Relaxed structures from a DFT study of Ir(cyclo[CH2CH2CHCHCH2CHCHCH])(EtCp) adsorbed on Al/Ir-terminated IrAl(110)

They can include metastable forms and reference structures, such as a clean host or a free molecule. Learned potentials proposed many of the starting structures, and made any amorphous part.

A slab (Al56C15H20Ir57), relaxed in rev-vdW-DF2 with the first 56 atoms held:
148
Lattice="14.7277 0 0 -4.9092 12.1497 0 0 0 25" pbc="T T F"
Al 3.682 0 6
Al 11.046 0 6
Ir 1.227 0.868 6
Ir 8.591 0.868 6
Al 6.137 1.736 6
Al 13.5 1.736 6
Ir 3.682 2.603 6
Ir 11.046 2.603 6
Al 1.227 3.471 6
Al 8.591 3.471 6
Ir -1.227 4.339 6
Ir 6.137 4.339 6
Al 3.682 5.207 6
Al 11.046 5.207 6
Ir 1.227 6.075 6
Ir 8.591 6.075 6
Al -1.227 6.943 6
Al 6.137 6.943 6
Ir 3.682 7.811 6
Ir 11.046 7.811 6
Al 1.227 8.678 6
Al 8.591 8.678 6
Ir -1.227 9.546 6
Ir 6.137 9.546 6
Al -3.682 10.414 6
Al 3.682 10.414 6
Ir 1.227 11.282 6
Ir 8.591 11.282 6
Al 0 0 8.126
Al 7.364 0 8.126
Ir 4.909 0.868 8.126
Ir 12.273 0.868 8.126
Al 2.455 1.736 8.126
Al 9.819 1.736 8.126
Ir 0 2.603 8.126
Ir 7.364 2.603 8.126
Al 4.909 3.471 8.126
Al 12.273 3.471 8.126
Ir 2.455 4.339 8.126
Ir 9.819 4.339 8.126
Al 0 5.207 8.126
Al 7.364 5.207 8.126
Ir -2.455 6.075 8.126
Ir 4.909 6.075 8.126
Al 2.455 6.943 8.126
Al 9.819 6.943 8.126
Ir 0 7.811 8.126
Ir 7.364 7.811 8.126
Al -2.455 8.678 8.126
Al 4.909 8.678 8.126
Ir 2.455 9.546 8.126
Ir 9.819 9.546 8.126
Al 0 10.414 8.126
Al 7.364 10.414 8.126
Ir -2.455 11.282 8.126
Ir 4.909 11.282 8.126
Al 3.692 0.004 10.245
Ir 1.22 0.898 10.204
Ir 8.59 0.871 10.19
Ir 3.683 2.607 10.198
Ir 11.059 2.578 10.202
Al 8.583 3.47 10.241
Ir -1.2 4.309 10.197
Ir 6.13 4.341 10.193
Ir 1.231 6.075 10.195
Ir 8.554 6.116 10.214
Al -1.221 6.941 10.245
Ir 3.682 7.807 10.195
Ir 11.034 7.838 10.213
Ir -1.226 9.544 10.19
Ir 6.157 9.512 10.234
Al 3.676 10.41 10.243
Ir 1.228 11.28 10.193
Ir 8.59 11.269 10.244
Al 6.137 1.734 10.271
Al 13.499 1.724 10.295
Al 1.241 3.481 10.296
Al 3.678 5.205 10.252
Al 11.04 5.207 10.25
Al 6.128 6.94 10.303
Al 1.227 8.68 10.274
Al 8.597 8.692 10.331
Al -3.68 10.411 10.306
Al 6.136 12.145 10.294
Ir 9.772 4.319 12.239
Ir -2.421 6.082 12.241
Ir 4.905 0.859 12.273
Ir 7.368 2.609 12.272
Ir 2.482 4.367 12.289
Ir 4.862 6.04 12.279
Ir -0.006 7.799 12.274
Ir 2.458 9.562 12.275
Ir -2.366 11.299 12.266
Ir 4.842 11.265 12.258
Al -4.786 12.129 12.345
Ir 12.322 0.931 12.405
Al 9.802 1.716 12.444
Ir -0.016 2.562 12.402
Al 12.208 3.539 12.354
Al 7.326 5.186 12.445
Al 9.855 6.888 12.353
Al -2.43 8.691 12.445
Al 4.868 8.65 12.443
Al 7.332 0.015 12.526
Al 2.482 1.774 12.483
Al 4.916 3.441 12.531
Al 0.024 5.205 12.461
Al 2.438 6.97 12.529
Ir 7.382 7.824 12.455
Ir 9.818 9.522 12.459
Al 0.038 10.399 12.535
Al 7.279 10.438 12.454
Ir 8.684 11.283 14.326
C 12.533 1.935 14.377
C -0.773 2.463 14.498
H 10.071 6.656 14.492
C 8.042 7.378 14.517
C 10.252 8.811 14.523
H 11.758 2.693 14.596
C 7.087 8.448 14.572
H -3.397 8.551 14.609
H -0.69 3.517 14.807
H 7.653 6.402 14.841
C 9.5 7.532 14.893
H 6.083 8.101 14.863
H 6.353 10.347 15.136
C 12.456 0.737 15.248
H 2.002 1.274 15.172
H 1.698 3.766 15.24
C 7.325 9.824 15.169
C -0.09 1.573 15.433
C 9.998 10.016 15.397
H -3.788 10.58 15.507
H 11.493 0.402 15.643
C 1.314 1.724 15.918
C 13.716 0.632 15.962
H 9.58 7.35 15.984
C 1.736 3.176 16.169
H 2.771 3.212 16.538
C 7.804 9.713 16.638
H 1.443 1.117 16.83
C 9.345 9.737 16.759
H 13.892 0.111 16.9
H 1.087 3.655 16.917
H 7.379 8.8 17.095
H 9.727 8.802 17.202
H 7.374 10.559 17.197
H 9.652 10.523 17.465

A slab (Al56C15H20Ir57), relaxed in rev-vdW-DF2 with the first 56 atoms held:
148
Lattice="14.7277 0 0 -4.9092 12.1497 0 0 0 25" pbc="T T F"
Al 3.682 0 6
Al 11.046 0 6
Ir 1.227 0.868 6
Ir 8.591 0.868 6
Al 6.137 1.736 6
Al 13.5 1.736 6
Ir 3.682 2.603 6
Ir 11.046 2.603 6
Al 1.227 3.471 6
Al 8.591 3.471 6
Ir -1.227 4.339 6
Ir 6.137 4.339 6
Al 3.682 5.207 6
Al 11.046 5.207 6
Ir 1.227 6.075 6
Ir 8.591 6.075 6
Al -1.227 6.943 6
Al 6.137 6.943 6
Ir 3.682 7.811 6
Ir 11.046 7.811 6
Al 1.227 8.678 6
Al 8.591 8.678 6
Ir -1.227 9.546 6
Ir 6.137 9.546 6
Al -3.682 10.414 6
Al 3.682 10.414 6
Ir 1.227 11.282 6
Ir 8.591 11.282 6
Al 0 0 8.126
Al 7.364 0 8.126
Ir 4.909 0.868 8.126
Ir 12.273 0.868 8.126
Al 2.455 1.736 8.126
Al 9.819 1.736 8.126
Ir 0 2.603 8.126
Ir 7.364 2.603 8.126
Al 4.909 3.471 8.126
Al 12.273 3.471 8.126
Ir 2.455 4.339 8.126
Ir 9.819 4.339 8.126
Al 0 5.207 8.126
Al 7.364 5.207 8.126
Ir -2.455 6.075 8.126
Ir 4.909 6.075 8.126
Al 2.455 6.943 8.126
Al 9.819 6.943 8.126
Ir 0 7.811 8.126
Ir 7.364 7.811 8.126
Al -2.455 8.678 8.126
Al 4.909 8.678 8.126
Ir 2.455 9.546 8.126
Ir 9.819 9.546 8.126
Al 0 10.414 8.126
Al 7.364 10.414 8.126
Ir -2.455 11.282 8.126
Ir 4.909 11.282 8.126
Ir 1.248 0.835 10.216
Ir 8.593 0.87 10.198
Al 13.498 1.739 10.248
Ir 3.713 2.577 10.185
Ir 11.043 2.601 10.195
Ir 6.138 4.346 10.196
Ir -1.256 4.367 10.186
Al 3.683 5.203 10.249
Ir 1.209 6.112 10.22
Ir 8.589 6.072 10.196
Ir 3.681 7.81 10.191
Ir 11.06 7.784 10.212
Al 8.587 8.673 10.246
Ir 6.137 9.547 10.194
Al 3.687 10.42 10.245
Ir 1.214 11.298 10.208
Ir 8.595 11.285 10.194
Al 6.161 1.749 10.258
Al 1.228 3.474 10.25
Al 8.589 3.471 10.253
Al 11.027 5.194 10.271
Al 6.132 6.946 10.272
Al -1.226 6.962 10.326
Al 1.221 8.691 10.314
Ir -1.23 9.543 10.256
Al -3.676 10.404 10.304
Al -1.236 12.125 10.303
Al 6.141 12.148 10.271
Ir -0.027 2.592 12.245
Ir 2.465 4.363 12.249
Ir 4.877 0.865 12.34
Ir 12.284 0.875 12.271
Ir 7.373 2.623 12.267
Ir 9.791 4.314 12.268
Ir 4.897 6.067 12.274
Ir 7.369 7.819 12.271
Ir 9.755 9.525 12.261
Ir 2.536 9.577 12.266
Ir 4.904 11.278 12.272
Al 2.412 1.809 12.378
Al 0.012 5.167 12.374
Ir -2.439 6.061 12.381
Al 2.466 6.969 12.44
Ir -0.022 7.82 12.44
Al 9.819 12.137 12.449
Al 7.371 0.033 12.477
Al 9.825 1.714 12.506
Al 4.913 3.474 12.482
Al 12.255 3.467 12.475
Al 7.349 5.228 12.51
Al 9.8 6.908 12.46
Al -2.53 8.686 12.496
Al 4.946 8.668 12.528
Al 0.106 10.422 12.521
Al 7.33 10.427 12.514
Ir -2.409 11.338 12.456
C 2.905 0.171 14.442
C 4.413 0.415 14.363
H -0.373 4.982 14.518
C -2.098 6.3 14.521
C 0.384 7.035 14.467
Ir -1.218 9.479 14.536
H 2.311 1.095 14.603
H 1.388 6.554 14.559
H 11.127 7.872 14.694
C -0.647 5.991 14.908
H 4.711 1.303 14.952
H 11.965 5.555 14.997
C -2.564 7.654 14.986
H 1.316 8.845 15.077
C 0.045 11.332 15.057
H 9.7 12.005 15.089
H 9.931 10.245 15.184
H 1.12 11.191 15.208
C 0.39 8.288 15.296
C -2.208 11.363 15.556
C 9.948 11.177 15.773
H -0.552 5.836 16
C -0.92 10.951 16.049
C -2.185 8.343 16.169
C -3.425 11.402 16.438
H 9.145 11.134 16.523
H -2.987 8.973 16.558
C 0.257 8.073 16.809
H 1.487 0.262 16.897
H -0.732 10.56 17.047
H 0.886 7.218 17.12
C -1.208 7.882 17.239
H 0.679 8.951 17.321
H -3.292 10.707 17.282
H -1.423 6.833 17.502
H -1.409 8.46 18.155
